Relaxed structures from a DFT study of the C11b MoSi2(110) / about 5 Å of melt-quenched TiN / C11b MoSi2(110) junction

They can include metastable forms and reference structures, such as a clean host or a free molecule. Learned potentials proposed many of the starting structures, and made any amorphous part.

The stack (Mo50N20Si100Ti20), relaxed in r2SCAN under constraints:
190
Lattice="7.8366 0 0 -3.8877 11.2934 0 0 0 39" pbc="T T F"
Mo 1.962 1.129 6.5
Si 4.567 1.143 6.5
Si 7.194 1.116 6.5
Si 0.655 3.401 6.5
Si 3.282 3.375 6.5
Mo 5.887 3.388 6.5
Si -0.63 5.633 6.5
Mo 1.974 5.647 6.5
Si 4.579 5.66 6.5
Mo -1.938 7.905 6.5
Si 0.667 7.919 6.5
Si 3.294 7.892 6.5
Si -3.245 10.177 6.5
Si -0.618 10.151 6.5
Mo 1.987 10.164 6.5
Mo 0 0 8.764
Si 2.605 0.013 8.764
Si 1.32 2.245 8.764
Mo 3.924 2.259 8.764
Si 6.529 2.272 8.764
Mo 0.012 4.517 8.764
Si 2.617 4.531 8.764
Si 5.244 4.504 8.764
Si -1.295 6.789 8.764
Si 1.332 6.763 8.764
Mo 3.937 6.776 8.764
Si -2.58 9.021 8.764
Mo 0.025 9.035 8.764
Si 2.629 9.048 8.764
Si 1.344 11.28 8.764
Mo 1.96 1.129 11.026
Si 4.563 1.141 11.016
Si 7.195 1.119 11.017
Si 0.656 3.406 11.045
Si 3.274 3.385 11.016
Mo 5.884 3.387 11.021
Si -0.627 5.631 11.033
Mo 1.974 5.65 11.026
Si 4.577 5.659 11.031
Mo -1.935 7.902 11.028
Si 0.67 7.913 11.033
Si 3.291 7.895 11.021
Si -0.62 10.15 11.021
Si -3.241 10.171 11.017
Mo 1.99 10.164 11.021
Si 1.315 2.261 13.316
Mo 3.913 2.27 13.27
Si 6.531 2.284 13.281
Mo 0.011 4.504 13.298
Si 2.605 4.526 13.348
Si 5.257 4.509 13.284
Si 1.329 6.741 13.328
Si -1.276 6.782 13.303
Mo 3.924 6.776 13.282
Si -2.591 9.019 13.296
Mo 0.033 9.045 13.291
Si 2.628 9.026 13.322
Si -1.276 11.291 13.3
Si 1.348 11.276 13.262
Mo 3.948 11.28 13.283
Si 4.657 1.198 15.367
Si 7.271 1.151 15.424
Si 4.616 5.698 15.407
Mo 1.989 1.102 15.54
Mo 5.905 3.403 15.539
Mo -1.935 7.903 15.47
Si 0.676 7.936 15.512
Si -3.292 10.108 15.513
Si 0.583 3.34 15.641
Si 3.308 3.388 15.553
Mo 1.961 5.635 15.579
Si 3.233 7.822 15.607
Si -0.615 10.1 15.563
Mo 1.968 10.21 15.572
Si -0.634 5.647 15.717
N 0.305 5.732 17.298
Ti 4 0.296 17.564
N 2.155 1.084 17.588
Ti 4.369 4.726 17.63
Ti 1.978 3.042 17.707
Ti -2.027 10.238 17.741
N 1.846 10.488 17.67
N 5.588 3.061 17.795
Ti 6.62 1.013 17.923
Ti 3.496 9.172 17.859
Ti -1.16 7.159 17.971
Ti -0.696 4.119 18.354
Ti 1.596 6.071 18.724
N -3.713 10.925 18.731
N 5.64 5.774 18.781
N -2.561 8.49 18.819
N 2.984 4.434 18.943
N 2.597 7.773 19.045
Ti 0.987 9.287 18.953
N 0.603 2.755 19.248
N -0.682 10.511 19.269
N -0.021 7.641 19.541
Ti 1.588 0.977 19.571
Ti 4.819 2.789 19.654
Ti 4.428 7.006 19.774
N 5.901 1.165 19.952
N 3.175 1.924 20.16
Ti -1.353 8.816 20.408
Ti 3.121 10.956 20.449
Ti 1.955 3.788 20.542
N 6.115 3.899 20.596
Ti -0.816 5.714 20.626
N 1.18 5.664 20.698
Ti 4.103 0.203 20.768
N 1.535 9.82 20.757
Ti -0.469 2.383 20.949
Ti 1.701 7.746 20.942
N -2.135 7.207 21.209
N 0.759 0.39 21.313
N 3.267 6.81 21.765
Si -0.863 10.307 22.83
Si -3.426 10.397 22.798
Mo 1.726 1.356 22.927
Si 3.087 3.637 22.903
Mo 5.664 3.68 22.915
Mo 1.631 5.826 22.898
Si 4.372 5.937 22.922
Mo 1.787 10.244 22.935
Si 4.311 1.412 23
Si 0.455 3.609 22.973
Si 6.771 1.258 23.062
Si 0.349 8.068 23.077
Si 3.216 8.162 23.065
Si -0.923 5.884 23.193
Mo -2.133 8.142 23.15
Si 2.369 0.238 25.158
Si 4.984 0.194 25.182
Mo 7.59 0.221 25.197
Si 1.085 2.456 25.174
Mo 3.697 2.495 25.203
Si 6.29 2.504 25.205
Si 2.375 4.74 25.189
Si 4.993 4.726 25.232
Si 1.09 6.966 25.232
Mo 3.666 6.972 25.246
Mo -0.206 9.266 25.24
Si 2.379 9.261 25.249
Mo -0.228 4.71 25.258
Si -1.549 7.018 25.309
Si -2.829 9.281 25.26
Mo 1.718 1.347 27.478
Si 6.951 1.333 27.472
Si 4.325 1.36 27.478
Si 0.419 3.606 27.504
Si 3.033 3.594 27.487
Mo 5.642 3.603 27.487
Si -0.873 5.846 27.511
Mo 1.726 5.862 27.498
Si 4.329 5.868 27.508
Mo -2.191 8.129 27.503
Si 0.421 8.139 27.492
Si 3.044 8.113 27.5
Si -3.493 10.402 27.501
Si -0.866 10.381 27.49
Mo 1.745 10.388 27.493
Si 2.358 0.231 29.755
Si 4.986 0.205 29.755
Mo 7.59 0.218 29.755
Si 1.074 2.463 29.755
Mo 3.678 2.477 29.755
Si 6.283 2.49 29.755
Mo -0.234 4.735 29.755
Si 2.371 4.749 29.755
Si 4.998 4.722 29.755
Si -1.542 7.007 29.755
Si 1.086 6.981 29.755
Mo 3.69 6.994 29.755
Si -2.826 9.239 29.755
Mo -0.222 9.253 29.755
Si 2.383 9.266 29.755
Mo 1.716 1.347 32.019
Si 6.948 1.334 32.019
Si 4.321 1.361 32.019
Si 0.408 3.619 32.019
Si 3.036 3.593 32.019
Mo 5.64 3.606 32.019
Si -0.876 5.851 32.019
Mo 1.728 5.865 32.019
Si 4.333 5.878 32.019
Mo -2.184 8.123 32.019
Si 0.421 8.137 32.019
Si 3.048 8.11 32.019
Si -3.492 10.395 32.019
Si -0.864 10.369 32.019
Mo 1.74 10.382 32.019

The stack (Mo50N20Si100Ti20), relaxed in r2SCAN under constraints:
190
Lattice="7.8366 0 0 -3.8877 11.2934 0 0 0 39" pbc="T T F"
Mo 1.962 1.129 6.5
Si 4.567 1.143 6.5
Si 7.194 1.116 6.5
Si 0.655 3.401 6.5
Si 3.282 3.375 6.5
Mo 5.887 3.388 6.5
Si -0.63 5.633 6.5
Mo 1.974 5.647 6.5
Si 4.579 5.66 6.5
Mo -1.938 7.905 6.5
Si 0.667 7.919 6.5
Si 3.294 7.892 6.5
Si -3.245 10.177 6.5
Si -0.618 10.151 6.5
Mo 1.987 10.164 6.5
Mo 0 0 8.764
Si 2.605 0.013 8.764
Si 1.32 2.245 8.764
Mo 3.924 2.259 8.764
Si 6.529 2.272 8.764
Mo 0.012 4.517 8.764
Si 2.617 4.531 8.764
Si 5.244 4.504 8.764
Si -1.295 6.789 8.764
Si 1.332 6.763 8.764
Mo 3.937 6.776 8.764
Si -2.58 9.021 8.764
Mo 0.025 9.035 8.764
Si 2.629 9.048 8.764
Si 1.344 11.28 8.764
Mo 1.958 1.127 11.02
Si 4.563 1.143 11.025
Si 7.19 1.12 11.002
Si 0.658 3.404 11.02
Si 3.275 3.387 11.019
Mo 5.885 3.394 11.028
Si -0.633 5.639 11.023
Mo 1.973 5.648 11.038
Si 4.575 5.659 11.035
Mo -1.93 7.907 11.033
Si 0.673 7.912 11.028
Si 3.296 7.882 11.045
Si -0.613 10.149 11.016
Si -3.245 10.171 11.017
Mo 1.985 10.156 11.031
Si 2.61 0.001 13.267
Si 1.317 2.259 13.275
Mo 3.92 2.27 13.267
Si 6.524 2.282 13.267
Mo -0.002 4.524 13.281
Si 5.225 4.509 13.328
Si -1.307 6.786 13.303
Si 1.34 6.751 13.328
Mo 3.952 6.782 13.327
Si -2.561 8.993 13.277
Mo 0.043 9.034 13.323
Si 2.634 9.037 13.31
Si 1.353 11.272 13.282
Mo 3.929 11.278 13.266
Si 2.625 4.529 13.365
Si -3.342 10.062 15.332
Mo 1.943 1.114 15.43
Si 4.591 1.172 15.377
Si -0.575 5.719 15.448
Si 7.253 1.152 15.516
Mo 5.881 3.317 15.53
Si 0.621 3.429 15.514
Si -0.636 10.21 15.524
Mo 1.995 5.624 15.568
Mo -1.924 7.946 15.636
Si 0.731 7.909 15.565
Si 3.271 7.904 15.565
Si 3.232 3.271 15.693
Mo 1.967 10.216 15.677
Si 4.578 5.593 15.75
N 0.561 1.104 17.04
N 3.514 5.69 17.283
Ti -0.673 4.654 17.627
Ti -2.352 10.471 17.565
Ti 3.872 0.455 17.656
N 6.208 2.928 17.802
N -1.839 8.428 17.857
Ti 0.153 8.929 17.885
N 1.596 10.44 17.919
Ti 6.719 0.769 18.025
Ti 1.496 2.628 17.962
Ti 4.347 3.749 18.128
Ti 4.953 6.827 18.139
N 3.288 2.033 18.713
Ti 2.122 5.854 18.71
N 1.356 7.711 18.787
N 0.67 4.429 18.972
N 5.927 5.404 19.011
Ti 2.843 9.182 19.013
N -0.824 10.45 19.125
N -3.576 10.651 19.098
N 4.088 7.676 19.674
Ti 6.76 2.995 19.831
N 3.375 4.357 19.838
N 5.786 1.209 19.939
N 0.586 1.976 19.858
Ti -2.085 8.893 19.947
Ti 2.123 0.758 19.977
Ti -0.47 5.772 20.339
Ti 0.78 10.985 20.346
Ti 4.139 2.621 20.557
Ti 7.417 0.142 20.715
Ti 1.546 3.865 20.803
Ti 3.745 6.038 20.796
N -0.783 7.706 20.779
N 2.207 9.73 20.775
N 1.622 5.956 20.89
Ti 1.253 7.915 20.886
N 3.448 0.919 21.427
N -0.658 4.192 21.509
Si -3.087 10.044 22.505
Si 4.539 1.079 22.899
Mo -1.852 7.777 22.912
Mo 1.927 10.071 22.921
Mo 1.865 1.072 22.986
Mo 5.797 3.299 23.036
Si 3.218 3.409 22.955
Si -0.679 5.501 23.012
Mo 1.927 5.689 23.031
Si 3.38 7.858 22.956
Si 7.138 1.06 23.091
Si 0.556 3.262 23.064
Si 4.587 5.576 23.068
Si -0.649 10.054 23.083
Si 0.656 7.836 23.307
Si 1.255 2.178 25.248
Mo 3.838 2.202 25.243
Si 6.435 2.201 25.248
Si 2.565 4.455 25.227
Mo 3.901 6.728 25.228
Si -2.629 8.977 25.166
Si 2.6 9.004 25.208
Si 1.27 11.228 25.246
Si -1.368 11.259 25.208
Mo -0.042 4.447 25.259
Si 5.176 4.423 25.256
Si -1.35 6.722 25.259
Si 1.298 6.682 25.327
Mo -0.032 8.993 25.301
Mo 3.87 11.227 25.251
Si 7.134 1.046 27.49
Mo 1.9 1.065 27.515
Si 4.503 1.083 27.51
Si 0.594 3.334 27.521
Si 3.221 3.309 27.505
Mo 5.826 3.326 27.519
Si -0.69 5.569 27.526
Mo 1.923 5.585 27.522
Si 4.524 5.597 27.52
Mo -1.996 7.845 27.506
Si 3.244 7.841 27.513
Si 0.613 7.86 27.541
Si -3.303 10.11 27.509
Si -0.686 10.104 27.536
Mo 1.927 10.099 27.511
Si 1.261 2.183 29.778
Mo 3.866 2.196 29.778
Si 6.47 2.21 29.778
Si 5.186 4.442 29.778
Mo -0.046 4.455 29.778
Si 2.558 4.469 29.778
Si -1.354 6.727 29.778
Si 1.274 6.701 29.778
Mo 3.878 6.714 29.778
Si -2.639 8.959 29.778
Mo -0.034 8.973 29.778
Si 2.571 8.986 29.778
Si -1.342 11.245 29.778
Si 1.286 11.218 29.778
Mo 3.89 11.231 29.778
Mo 1.904 1.067 32.042
Si 4.508 1.081 32.042
Si 7.136 1.054 32.042
Si 0.596 3.339 32.042
Si 3.224 3.313 32.042
Mo 5.828 3.326 32.042
Si -0.689 5.571 32.042
Mo 1.916 5.585 32.042
Si 4.521 5.598 32.042
Mo -1.996 7.843 32.042
Si 3.236 7.83 32.042
Si 0.608 7.857 32.042
Si -3.304 10.115 32.042
Si -0.676 10.089 32.042
Mo 1.928 10.102 32.042

The stack (Mo50N20Si100Ti20), relaxed in r2SCAN under constraints:
190
Lattice="7.8366 0 0 -3.8877 11.2934 0 0 0 39" pbc="T T F"
Mo 1.962 1.129 6.5
Si 4.567 1.143 6.5
Si 7.194 1.116 6.5
Si 0.655 3.401 6.5
Si 3.282 3.375 6.5
Mo 5.887 3.388 6.5
Si -0.63 5.633 6.5
Mo 1.974 5.647 6.5
Si 4.579 5.66 6.5
Mo -1.938 7.905 6.5
Si 0.667 7.919 6.5
Si 3.294 7.892 6.5
Si -3.245 10.177 6.5
Si -0.618 10.151 6.5
Mo 1.987 10.164 6.5
Mo 0 0 8.764
Si 2.605 0.013 8.764
Si 1.32 2.245 8.764
Mo 3.924 2.259 8.764
Si 6.529 2.272 8.764
Mo 0.012 4.517 8.764
Si 2.617 4.531 8.764
Si 5.244 4.504 8.764
Si -1.295 6.789 8.764
Si 1.332 6.763 8.764
Mo 3.937 6.776 8.764
Si -2.58 9.021 8.764
Mo 0.025 9.035 8.764
Si 2.629 9.048 8.764
Si 1.344 11.28 8.764
Mo 1.956 1.13 11.018
Si 4.569 1.142 11.025
Si 7.188 1.118 11.016
Si 0.652 3.411 11.029
Si 3.281 3.386 11.015
Mo 5.885 3.388 11.028
Si -0.627 5.637 11.026
Mo 1.976 5.65 11.032
Si 4.579 5.667 11.041
Mo -1.929 7.908 11.034
Si 0.678 7.907 11.02
Si 3.29 7.901 11.022
Si -0.612 10.141 11.008
Si -3.249 10.168 11.021
Mo 1.985 10.162 11.035
Si 2.6 0.01 13.214
Si 1.315 2.255 13.253
Mo 3.913 2.257 13.289
Si 6.53 2.263 13.307
Mo 0.013 4.514 13.302
Si 2.622 4.536 13.32
Si 5.26 4.497 13.275
Si -1.284 6.787 13.324
Si 1.352 6.765 13.349
Mo 3.946 6.8 13.276
Si -2.592 9.004 13.311
Mo 0.045 9.012 13.289
Si 1.343 11.28 13.303
Mo 3.934 11.286 13.29
Si 2.637 9.035 13.378
Si 4.568 5.691 15.35
Si -0.682 10.16 15.285
Mo 1.979 1.082 15.486
Si 7.27 1.116 15.526
Si 4.51 1.177 15.493
Si 0.649 3.322 15.459
Mo 5.907 3.4 15.543
Mo 1.999 5.641 15.532
Si -3.311 10.165 15.516
Si 3.212 3.404 15.586
Mo -1.926 7.89 15.62
Si 0.728 7.923 15.601
Mo 1.922 10.233 15.641
Si -0.623 5.582 15.676
Si 3.335 7.943 15.887
N 0.487 5.411 17.173
N 2.031 1.055 17.513
Ti -0.588 10.752 17.644
Ti 5.83 1.267 17.661
N 5.303 3.228 17.682
Ti 4.523 5.075 17.717
N -1.331 8.742 17.735
N 1.456 10.528 17.82
Ti -0.71 6.903 17.919
Ti 1.888 8.587 18.009
Ti 3.285 2.379 18.213
Ti -0.623 3.945 18.162
Ti 4.592 8.399 18.393
Ti 1.859 5.656 18.563
N 3.493 6.792 18.597
N -0.577 2.046 18.832
N 3.263 4.21 18.97
Ti 1.013 0.782 19.062
N -1.745 5.382 19.123
N 4.589 1.238 19.386
N 0.677 7.336 19.377
N 3.069 9.278 19.569
N -1.794 10.537 19.601
N 0.715 4.384 19.762
Ti -0.746 8.904 19.844
N 2.04 1.997 20.041
Ti 5.254 3.232 19.963
Ti 2.066 11.047 20.037
N -2.379 7.885 20.171
Ti 4.42 6.248 20.3
Ti -0.289 5.802 20.488
Ti 3.353 0.449 20.742
Ti -0.002 2.522 20.726
N 7.649 0.41 20.825
Ti 2.421 3.81 20.766
Ti 1.879 8.219 20.897
Ti -3.337 9.781 20.884
N 0.578 9.92 20.863
N 2.739 6.277 21.347
N 4.483 4.322 21.375
Si 6.349 2.828 22.798
Mo -0.182 0.539 22.947
Si 5.08 0.661 22.923
Si 5.097 5.129 22.887
Si 2.355 5.289 22.908
Si -1.554 7.366 22.945
Mo -0.178 9.611 22.95
Si 1.187 2.907 22.983
Mo 3.764 2.903 23.01
Mo 3.755 7.388 23.03
Si 2.507 9.632 23.018
Si 2.42 0.645 23.079
Mo -0.202 5.1 23.087
Si 0.881 7.323 23.088
Si -2.711 9.6 23.208
Mo 1.777 1.725 25.243
Si 4.394 1.746 25.208
Si 7.004 1.729 25.18
Si 0.473 3.987 25.227
Si 3.109 3.987 25.216
Mo 5.701 3.976 25.242
Si -0.85 6.23 25.242
Si 4.384 6.253 25.236
Si 3.106 8.487 25.239
Si -0.791 10.749 25.23
Mo 1.805 10.756 25.219
Mo 1.776 6.262 25.25
Mo -2.115 8.504 25.307
Si 0.473 8.525 25.253
Si -3.433 10.785 25.28
Mo -0.188 0.604 27.51
Si 2.423 0.612 27.506
Si 5.047 0.59 27.5
Si 1.131 2.851 27.506
Mo 3.733 2.853 27.504
Si 6.342 2.872 27.484
Mo -0.17 5.116 27.514
Si 2.43 5.126 27.504
Si 5.059 5.096 27.491
Si -1.477 7.376 27.531
Si 1.147 7.362 27.506
Mo 3.749 7.373 27.517
Si -2.768 9.623 27.518
Mo -0.156 9.638 27.517
Si 2.443 9.648 27.505
Mo 1.776 1.729 29.769
Si 4.381 1.742 29.769
Si 7.008 1.716 29.769
Si 0.468 4.001 29.769
Si 3.096 3.974 29.769
Mo 5.701 3.988 29.769
Si -0.816 6.233 29.769
Mo 1.788 6.246 29.769
Si 4.393 6.26 29.769
Mo -2.124 8.505 29.769
Si 0.481 8.518 29.769
Si 3.108 8.492 29.769
Si -3.431 10.777 29.769
Si -0.804 10.75 29.769
Mo 1.801 10.764 29.769
Mo -0.186 0.6 32.033
Si 2.418 0.613 32.033
Si 5.046 0.586 32.033
Si 1.134 2.845 32.033
Mo 3.738 2.858 32.033
Si 6.343 2.872 32.033
Mo -0.174 5.117 32.033
Si 2.431 5.13 32.033
Si 5.058 5.104 32.033
Si -1.481 7.389 32.033
Si 1.146 7.362 32.033
Mo 3.751 7.376 32.033
Si -2.766 9.621 32.033
Mo -0.162 9.634 32.033
Si 2.443 9.648 32.033

One of the parted halves (Mo25N19Si50Ti20), relaxed in r2SCAN with the first 30 atoms held:
114
Lattice="7.8366 0 0 -3.8877 11.2934 0 0 0 39" pbc="T T F"
Mo 1.962 1.129 6.5
Si 4.567 1.143 6.5
Si 7.194 1.116 6.5
Si 0.655 3.401 6.5
Si 3.282 3.375 6.5
Mo 5.887 3.388 6.5
Si -0.63 5.633 6.5
Mo 1.974 5.647 6.5
Si 4.579 5.66 6.5
Mo -1.938 7.905 6.5
Si 0.667 7.919 6.5
Si 3.294 7.892 6.5
Si -3.245 10.177 6.5
Si -0.618 10.151 6.5
Mo 1.987 10.164 6.5
Mo 0 0 8.764
Si 2.605 0.013 8.764
Si 1.32 2.245 8.764
Mo 3.924 2.259 8.764
Si 6.529 2.272 8.764
Mo 0.012 4.517 8.764
Si 2.617 4.531 8.764
Si 5.244 4.504 8.764
Si -1.295 6.789 8.764
Si 1.332 6.763 8.764
Mo 3.937 6.776 8.764
Si -2.58 9.021 8.764
Mo 0.025 9.035 8.764
Si 2.629 9.048 8.764
Si 1.344 11.28 8.764
Mo 1.96 1.128 11.029
Si 4.566 1.14 11.017
Si 7.195 1.118 11.023
Si 0.657 3.402 11.046
Si 3.276 3.383 11.015
Mo 5.887 3.385 11.019
Si -0.626 5.632 11.028
Mo 1.974 5.649 11.021
Si 4.579 5.66 11.025
Mo -1.935 7.905 11.024
Si 0.669 7.914 11.035
Si 3.29 7.899 11.017
Si -3.242 10.174 11.024
Si -0.621 10.152 11.025
Mo 1.989 10.166 11.022
Si 2.611 0 13.315
Si 1.321 2.25 13.318
Mo 3.915 2.265 13.27
Si 6.535 2.274 13.293
Mo 0.017 4.503 13.296
Si 2.61 4.53 13.329
Si 5.262 4.507 13.265
Si 1.333 6.743 13.327
Si -1.272 6.781 13.295
Mo 3.927 6.783 13.26
Si -2.594 9.024 13.296
Mo 0.027 9.042 13.29
Si 2.626 9.03 13.322
Si 1.341 11.279 13.272
Mo 3.947 11.287 13.3
Si 4.652 1.195 15.396
Si 4.606 5.695 15.361
Si 7.266 1.145 15.499
Si 3.311 3.398 15.519
Mo 5.899 3.403 15.509
Mo -1.933 7.887 15.456
Si 0.694 7.938 15.514
Si -3.298 10.11 15.535
Mo 2 1.105 15.57
Si 0.591 3.314 15.58
Mo 1.982 5.642 15.562
Si 3.243 7.83 15.601
Si -0.635 10.087 15.58
Mo 1.954 10.2 15.558
Si -0.618 5.611 15.71
N 0.393 5.621 17.275
Ti 3.983 0.219 17.596
Ti 4.447 4.721 17.573
N 1.824 10.403 17.65
N 2.187 1.167 17.685
Ti 1.96 3.113 17.656
N 5.607 3.045 17.777
Ti -2.074 10.298 17.778
Ti -1.051 7.186 17.869
Ti 3.457 9.167 17.882
Ti 6.502 0.915 18.02
Ti -0.716 4.16 18.337
N 5.762 5.75 18.71
N -2.527 8.475 18.68
Ti 1.529 6.168 18.784
N 3.115 4.402 18.929
N 4.077 10.919 18.874
Ti 0.977 9.303 19.061
N 0.665 2.866 19.242
N 2.617 7.869 19.246
N -0.783 10.58 19.424
Ti 4.767 2.888 19.636
Ti 4.468 6.987 19.564
N 0.028 7.573 19.568
Ti 1.739 1.004 19.718
N 6.004 1.257 20.111
Ti -1.399 8.744 20.248
Ti 2.045 3.839 20.391
N 6.207 3.976 20.548
Ti -0.894 5.839 20.518
Ti 4.307 0.357 20.579
N 3.205 2.086 20.641
Ti 3.197 10.976 20.572
Ti -0.468 2.445 20.792
N 1.215 5.632 20.861
Ti 1.536 7.721 20.932
N 1.477 9.816 20.994
N -2.321 7.234 21.088
N 0.507 0.795 21.348

One of the parted halves (Mo25NSi50), relaxed in r2SCAN with the first 30 atoms held:
76
Lattice="7.8366 0 0 -3.8877 11.2934 0 0 0 39" pbc="T T F"
Si 2.358 0.231 29.755
Si 4.986 0.205 29.755
Mo 7.59 0.218 29.755
Si 1.074 2.463 29.755
Mo 3.678 2.477 29.755
Si 6.283 2.49 29.755
Mo -0.234 4.735 29.755
Si 2.371 4.749 29.755
Si 4.998 4.722 29.755
Si -1.542 7.007 29.755
Si 1.086 6.981 29.755
Mo 3.69 6.994 29.755
Si -2.826 9.239 29.755
Mo -0.222 9.253 29.755
Si 2.383 9.266 29.755
Mo 1.716 1.347 32.019
Si 6.948 1.334 32.019
Si 4.321 1.361 32.019
Si 0.408 3.619 32.019
Si 3.036 3.593 32.019
Mo 5.64 3.606 32.019
Si -0.876 5.851 32.019
Mo 1.728 5.865 32.019
Si 4.333 5.878 32.019
Mo -2.184 8.123 32.019
Si 0.421 8.137 32.019
Si 3.048 8.11 32.019
Si -3.492 10.395 32.019
Si -0.864 10.369 32.019
Mo 1.74 10.382 32.019
N 3.695 6.997 21.865
Si 6.962 1.3 22.961
Si 4.307 1.394 22.961
Si 0.411 3.649 22.993
Si 3.048 3.574 22.951
Si -0.845 5.841 22.973
Si 4.375 5.803 22.97
Mo 1.748 5.88 23.045
Mo -2.204 8.108 23.045
Si 0.389 8.148 22.973
Si 3.006 8.185 22.969
Si -0.866 10.339 22.993
Si -3.504 10.414 22.952
Mo 1.716 1.347 23.07
Mo 5.654 3.617 23.056
Mo 1.726 10.37 23.056
Si 2.36 0.231 25.209
Si 4.987 0.202 25.204
Mo 7.59 0.217 25.248
Si 1.073 2.464 25.209
Mo 3.678 2.478 25.248
Si 6.282 2.493 25.203
Si 5.003 4.714 25.237
Si 2.364 4.752 25.197
Si -1.539 7.011 25.201
Si 1.084 6.977 25.201
Mo 3.691 6.994 25.244
Si -2.82 9.237 25.197
Si 2.378 9.274 25.237
Mo -0.241 4.733 25.265
Mo -0.214 9.255 25.265
Mo 1.716 1.347 27.502
Si 6.945 1.339 27.487
Si 4.324 1.356 27.486
Si 0.411 3.614 27.489
Si 3.031 3.599 27.486
Mo 5.637 3.604 27.506
Si -0.88 5.859 27.489
Mo 1.728 5.864 27.503
Si 4.334 5.877 27.49
Mo -2.184 8.124 27.503
Si 0.424 8.129 27.489
Si 3.047 8.111 27.49
Si -3.486 10.389 27.486
Si -0.867 10.374 27.489
Mo 1.744 10.384 27.506

One of the parted halves (Mo25N20Si50Ti20), relaxed in r2SCAN with the first 30 atoms held:
115
Lattice="7.8366 0 0 -3.8877 11.2934 0 0 0 39" pbc="T T F"
Mo 1.962 1.129 6.5
Si 4.567 1.143 6.5
Si 7.194 1.116 6.5
Si 0.655 3.401 6.5
Si 3.282 3.375 6.5
Mo 5.887 3.388 6.5
Si -0.63 5.633 6.5
Mo 1.974 5.647 6.5
Si 4.579 5.66 6.5
Mo -1.938 7.905 6.5
Si 0.667 7.919 6.5
Si 3.294 7.892 6.5
Si -3.245 10.177 6.5
Si -0.618 10.151 6.5
Mo 1.987 10.164 6.5
Mo 0 0 8.764
Si 2.605 0.013 8.764
Si 1.32 2.245 8.764
Mo 3.924 2.259 8.764
Si 6.529 2.272 8.764
Mo 0.012 4.517 8.764
Si 2.617 4.531 8.764
Si 5.244 4.504 8.764
Si -1.295 6.789 8.764
Si 1.332 6.763 8.764
Mo 3.937 6.776 8.764
Si -2.58 9.021 8.764
Mo 0.025 9.035 8.764
Si 2.629 9.048 8.764
Si 1.344 11.28 8.764
Mo 1.957 1.126 11.019
Si 4.563 1.144 11.032
Si 7.189 1.118 10.999
Si 0.658 3.404 11.019
Si 3.278 3.385 11.018
Mo 5.886 3.392 11.022
Si -0.632 5.639 11.02
Mo 1.972 5.647 11.034
Mo -1.928 7.91 11.029
Si 0.674 7.912 11.028
Si 3.295 7.884 11.041
Si -3.247 10.169 11.015
Si -0.614 10.151 11.012
Mo 1.986 10.155 11.034
Si 4.573 5.663 11.06
Si 2.603 0.008 13.266
Si 1.323 2.262 13.272
Mo 3.921 2.259 13.271
Si 6.522 2.29 13.261
Mo 0.002 4.523 13.279
Si 5.224 4.501 13.321
Si -1.307 6.788 13.292
Si 1.36 6.761 13.313
Mo 3.96 6.766 13.312
Si -2.569 8.979 13.27
Mo 0.039 9.042 13.311
Si 2.635 9.023 13.342
Si 1.347 11.275 13.283
Mo 3.924 11.276 13.263
Si 2.631 4.522 13.358
Si -3.359 10.025 15.306
Mo 1.919 1.109 15.439
Si 4.621 1.193 15.4
Si 7.294 1.176 15.443
Si -0.604 5.708 15.426
Mo 5.898 3.35 15.54
Si 0.642 3.448 15.518
Mo 1.954 5.641 15.527
Si 0.742 7.907 15.49
Si -0.666 10.211 15.491
Si 4.553 5.615 15.65
Mo -1.902 7.943 15.644
Mo 1.947 10.222 15.691
Si 3.236 3.262 15.777
Si 3.247 7.984 16.05
N 0.441 1.03 17.1
N 3.497 5.554 17.191
Ti 3.759 0.464 17.579
Ti -2.421 10.481 17.576
Ti 6.353 1.109 17.704
Ti -0.688 4.738 17.652
N 6.104 3.093 17.826
N -1.782 8.335 17.805
Ti 0.158 8.99 17.761
Ti 1.549 2.513 17.919
N 1.585 10.546 17.916
Ti 4.821 6.818 18.075
Ti 4.296 3.844 18.308
Ti 2.016 6.019 18.384
N 1.439 7.854 18.654
N 3.315 2.037 18.823
Ti 2.988 9.235 18.757
N 0.776 4.369 18.906
N 5.866 5.487 19.047
N -0.771 10.376 18.964
N -3.254 10.461 19.441
N 4.172 7.724 19.717
Ti -1.952 8.744 19.728
Ti -0.804 2.983 19.821
Ti 2.15 0.593 19.933
N 5.93 1.29 19.997
N 0.777 1.929 20.092
Ti 0.858 10.9 20.059
Ti -0.393 5.756 20.3
Ti 3.69 5.954 20.548
Ti 7.329 0.08 20.613
Ti 4.27 2.224 20.565
Ti 1.576 3.954 20.635
N 3.669 4.047 20.589
Ti 1.276 7.973 20.593
N 1.764 6.076 20.716
N -0.592 7.779 20.741
N 2.218 9.748 20.789
N 3.523 0.618 21.246
N -0.364 4.185 21.27
